Relaxed crystal structures

Li4AsH (Cmc21), relaxed in r2SCAN+rVV10:
{"group": "Cmc2_1", "cell": {"a": 4.284, "b": 13.302, "c": 5.353}, "sites": [["As", "4a", 0, 0.8658, 0.463], ["H", "4a", 0, 0.4111, -0.0154], ["Li", "4a", 0, 0.321, 0.7153], ["Li", "4a", 0, 0.2984, 0.2103], ["Li", "4a", 0, 0.4725, 0.3027], ["Li", "4a", 0, 0.9258, -0.022]]}

Li5AsH2 (Cmmm), relaxed in r2SCAN+rVV10:
{"group": "Cmmm", "cell": {"a": 4.221, "b": 10.699, "c": 4.154}, "sites": [["As", "2a", 0, 0, 0], ["Li", "2c", 0.5, 0, 0.5], ["H", "4j", 0, 0.3268, 0.5], ["Li", "4i", 0, 0.359, 0], ["Li", "4j", 0, 0.151, 0.5]]}

Li5AsO (Ama2), relaxed in r2SCAN+rVV10:
{"group": "Ama2", "cell": {"a": 5.185, "b": 13.353, "c": 4.957}, "sites": [["Li", "4a", 0, 0, 0], ["Li", "4a", 0, 0, 0.4456], ["Li", "4b", 0.25, 0.1474, 0.5804], ["Li", "8c", 0.0158, 0.1758, 0.1611], ["As", "4b", 0.25, 0.3522, 0.218], ["O", "4b", 0.25, 0.0714, 0.2409]]}

Li5AsO (P21/m), relaxed in r2SCAN+rVV10:
{"group": "P2_1/m", "cell": {"a": 4.978, "b": 5.166, "c": 7.048, "beta": 110.11}, "sites": [["As", "2e", 0.3662, 0.25, 0.7007], ["O", "2e", 0.0908, 0.25, 0.1411], ["Li", "4f", 0.2228, -0.0086, 0.9964], ["Li", "2e", 0.4998, 0.25, 0.3089], ["Li", "4f", 0.1134, 0.012, 0.3489]]}

Li5AsO (Pnma), relaxed in r2SCAN+rVV10:
{"group": "Pnma", "cell": {"a": 9.211, "b": 5.176, "c": 7.111}, "sites": [["As", "4c", 0.167, 0.25, 0.1202], ["O", "4c", 0.0236, 0.25, 0.6298], ["Li", "8d", 0.1151, 0.0099, 0.4504], ["Li", "4c", 0.8927, 0.25, 0.8473], ["Li", "8d", 0.1094, 0.0085, 0.794]]}

Li5AsO (Pnma), relaxed in r2SCAN:
{"group": "Pnma", "cell": {"a": 9.277, "b": 5.179, "c": 7.124}, "sites": [["As", "4c", 0.1666, 0.25, 0.1177], ["O", "4c", 0.0248, 0.25, 0.6292], ["Li", "8d", 0.114, 0.0096, 0.4475], ["Li", "4c", 0.8999, 0.25, 0.8528], ["Li", "8d", 0.1137, 0.0097, 0.7901]]}

Li5AsO (C2/c), relaxed in r2SCAN+rVV10:
{"group": "C2/c", "cell": {"a": 7.178, "b": 7.3, "c": 13.708, "beta": 105.67}, "sites": [["As", "8f", 0.2104, 0.6247, 0.151], ["O", "8f", 0.1493, 0.1271, 0.0696], ["Li", "8f", 0.8818, 0.1118, 0.9976], ["Li", "8f", 0.148, 0.3631, 1.0059], ["Li", "8f", 0.0719, 0.2878, 0.1665], ["Li", "8f", 0.0799, 0.9629, 0.1697], ["Li", "8f", 0.3696, 0.1269, 0.1721]]}

Li5AsO (Pna21), relaxed in r2SCAN+rVV10:
{"group": "Pna2_1", "cell": {"a": 9.129, "b": 7.299, "c": 5.335}, "sites": [["As", "4a", 0.6841, 0.1426, 0.256], ["O", "4a", 0.0361, 0.8593, 0.2288], ["Li", "4a", 0.0268, 0.9334, 0.8963], ["Li", "4a", 0.5539, 0.8639, 0.0517], ["Li", "4a", 0.5714, 0.78, 0.5052], ["Li", "4a", 0.3357, 0.6758, 0.2176], ["Li", "4a", 0.711, 0.5109, 0.2292]]}

Li5AsO (C2/m), relaxed in r2SCAN+rVV10:
{"group": "C2/m", "cell": {"a": 26.829, "b": 5.202, "c": 4.952, "beta": 100}, "sites": [["Li", "4g", 0, 0.2157, 0], ["Li", "4h", 0, 0.2319, 0.5], ["Li", "4i", 0.0804, 0, 0.6669], ["Li", "4i", 0.3282, 0, 0.4229], ["Li", "8j", 0.086, 0.2401, 0.268], ["Li", "8j", 0.163, 0.2628, 0.9758], ["Li", "8j", 0.2494, 0.2586, 0.2248], ["As", "4i", 0.1746, 0, 0.4421], ["As", "4i", 0.425, 0, 0.1951], ["O", "4i", 0.0351, 0, 0.2957], ["O", "4i", 0.2851, 0, 0.0548]]}

Li5AsO (C2/m), relaxed in r2SCAN+rVV10:
{"group": "C2/m", "cell": {"a": 13.189, "b": 5.24, "c": 4.93, "beta": 90.65}, "sites": [["As", "4i", 0.3493, 0, 0.729], ["O", "4i", 0.0702, 0, 0.7398], ["Li", "4g", 0, 0.2149, 0], ["Li", "4h", 0, 0.2311, 0.5], ["Li", "4i", 0.1618, 0, 0.4127], ["Li", "8j", 0.1719, 0.2394, 0.8182]]}
